Relaxed surfaces of KNb3Se2O12 (R32)

Miller indices refer to the conventional cell with roughly a = 7.3 Å, c = 17.4 Å. A slab's termination, or an adsorbate's site, needn't be the most stable one. Unless it was free, the lattice is the bulk crystal's, which may come from another functional.

A (0001) slab (4 K, 12 Nb, 48 O and 8 Se atoms), relaxed in r2SCAN:
72
Lattice="7.3862 0 0 0 12.7933 0 0 0 27.2089" pbc="T T F"
Se 7.362 4.214 7.99
Se 3.713 10.703 8.009
K 0.013 12.79 8.026
O 7.317 2.663 8.711
O 1.341 4.931 8.688
O 6.057 5.018 8.701
O 3.651 9.167 8.699
O 5.079 11.432 8.722
O 2.4 11.536 8.712
O 6.026 0.74 10.311
O 1.344 0.8 10.304
O 3.734 4.803 10.305
O 2.28 7.139 10.29
O 5.031 7.244 10.297
O 0.052 11.223 10.299
Nb 1.972 5.115 10.639
Nb 5.638 5.555 10.649
Nb 3.439 8.495 10.648
Nb 7.15 2.141 10.753
Nb 5.678 11.515 10.761
Nb 1.983 11.928 10.758
O 1.333 3.435 11.102
O 6.002 3.504 11.127
O 0.021 5.811 11.064
O 5.03 9.848 11.107
O 2.326 9.917 11.082
O 3.752 12.238 11.148
O 2.369 5.594 12.627
O 5.029 5.674 12.634
O 3.63 7.929 12.628
O 7.348 1.52 12.711
O 6.109 11.97 12.713
O 1.363 12.064 12.708
Se 3.674 6.393 13.378
Se 0.017 12.789 13.469
K -0.001 4.354 13.58
K 3.693 10.572 13.629
Se 3.71 2.137 13.74
Se 7.367 8.532 13.831
O 3.655 0.612 14.498
O 5.056 2.861 14.501
O 2.415 2.956 14.496
O 7.323 6.997 14.581
O 1.336 9.252 14.575
O 6.062 9.331 14.582
O 0.059 2.687 16.061
O 6.019 5.008 16.126
O 1.337 5.077 16.101
O 3.714 9.114 16.145
O 2.308 11.422 16.082
O 5.027 11.491 16.107
Nb 1.985 3.41 16.448
Nb 5.677 2.997 16.451
Nb 3.457 12.785 16.456
Nb 7.132 6.43 16.561
Nb 1.944 9.37 16.56
Nb 5.665 9.81 16.57
O 5.037 1.332 16.905
O 2.333 1.392 16.898
O 3.746 3.703 16.91
O 1.338 7.682 16.912
O 5.973 7.786 16.919
O 0.041 10.122 16.904
O 6.093 3.39 18.496
O 1.386 3.494 18.487
O 7.344 5.759 18.51
O 2.364 9.907 18.508
O 5.034 9.995 18.521
O 3.624 12.263 18.498
K 3.707 2.135 19.183
Se 0.02 4.222 19.2
Se 3.669 10.711 19.219

A (0001) slab (2 K, 6 Nb, 24 O and 4 Se atoms), relaxed in r2SCAN with the first 9 atoms held:
36
Lattice="7.3862 0 0 -3.6931 6.3966 0 0 0 27.019" pbc="T T F"
O -0.044 1.529 12.66
O 2.391 5.594 12.66
O -2.347 5.67 12.66
Se 0 0 13.415
K 0 4.264 13.604
Se 3.693 2.132 13.794
O 3.649 0.603 14.549
O 2.391 2.935 14.549
O 5.039 2.859 14.549
K 0 0 8.019
Se 0 4.264 7.989
O -0.054 2.707 8.67
O 1.376 4.996 8.67
O -1.322 5.09 8.67
O 6.019 0.746 10.245
O 1.329 0.811 10.245
O 3.731 4.84 10.245
Nb -0.24 2.12 10.746
Nb 1.977 5.128 10.746
Nb -1.737 5.545 10.746
O 1.332 3.439 11.045
O -1.381 3.523 11.045
O 0.049 5.831 11.045
O 0.028 2.703 16.071
O -1.366 5.021 16.071
O 1.338 5.069 16.071
Nb 3.447 0.002 16.576
Nb 5.661 2.984 16.576
Nb 1.971 3.41 16.576
O 5.045 1.291 16.86
O 2.288 1.382 16.86
O 3.746 3.724 16.86
O -1.292 3.443 18.506
O 1.357 3.556 18.506
O -0.065 5.794 18.506
Se 0 4.264 19.24

A (01-15) slab (4 K, 12 Nb, 48 O and 8 Se atoms), relaxed in r2SCAN with the first 25 atoms held:
72
Lattice="7.3862 0 0 3.6931 12.1483 0 0 0 28.5163" pbc="T T F"
O 7.342 11.231 12.242
O 7.426 1.658 12.6
Nb 1.968 2.488 12.624
K 7.386 8.377 12.725
Nb 5.661 2.119 12.825
O 3.733 2.948 12.849
O 7.342 5.524 13.208
Se 3.693 6.597 13.914
O 5.035 0.848 13.997
O 2.311 0.909 13.963
O 5.039 7.596 14.227
O 2.391 7.663 14.191
O 1.346 3.545 14.289
O 6.084 3.478 14.326
Nb 7.144 11.645 14.258
O 8.728 10.294 14.52
Se 7.386 4.544 14.603
O 6.004 10.233 14.553
O 3.649 5.617 15.309
O 7.426 8.193 15.667
Nb 9.354 9.022 15.691
K 3.693 2.764 15.792
Nb 5.661 8.654 15.892
O 3.733 9.483 15.916
O 7.342 12.059 16.274
Se 7.38 5.717 7.792
O 10.893 12.074 7.766
O 8.724 6.716 8.076
O 6.09 6.802 8.07
O 9.528 9.483 8.508
O 5.177 9.566 8.488
Nb 3.595 10.583 8.672
O 7.327 4.696 9.146
O 3.733 7.433 9.526
Nb 5.692 8.031 9.615
K 7.358 1.875 9.66
Nb 9.325 7.76 9.714
O 7.416 8.583 9.864
O 3.652 11.181 10.558
Se 3.689 0.061 10.858
O 6.009 6.53 10.859
O 8.728 6.475 10.875
O 2.382 1.143 11.094
O 5.034 1.076 11.13
Nb 7.184 5.089 11.234
O 9.768 9.038 11.348
O 5.05 9.111 11.309
O 1.326 3.776 11.433
O 6.021 3.707 11.458
Se 3.696 9.976 11.843
Se 7.473 0.946 16.937
O 2.305 7.453 17.007
O 6.245 2.198 17.085
O 5.042 7.446 17.077
O 1.515 1.843 17.399
Nb 3.429 6.028 17.394
O 6.079 10.04 17.405
O 8.715 10.059 17.355
O 5.177 4.792 17.479
O 2.395 4.6 17.642
Se 7.392 11.089 17.67
O 10.841 12.124 18.208
Nb 5.637 3.422 18.571
O 3.998 2.549 18.754
K 3.706 9.587 18.777
Nb 1.939 2.765 19.175
O 7.455 3.336 19.222
O 3.684 6.453 19.366
O 1.882 1.442 20.25
O 5.21 4.497 20.303
O 2.544 4.284 20.485
Se 3.811 5.358 20.712
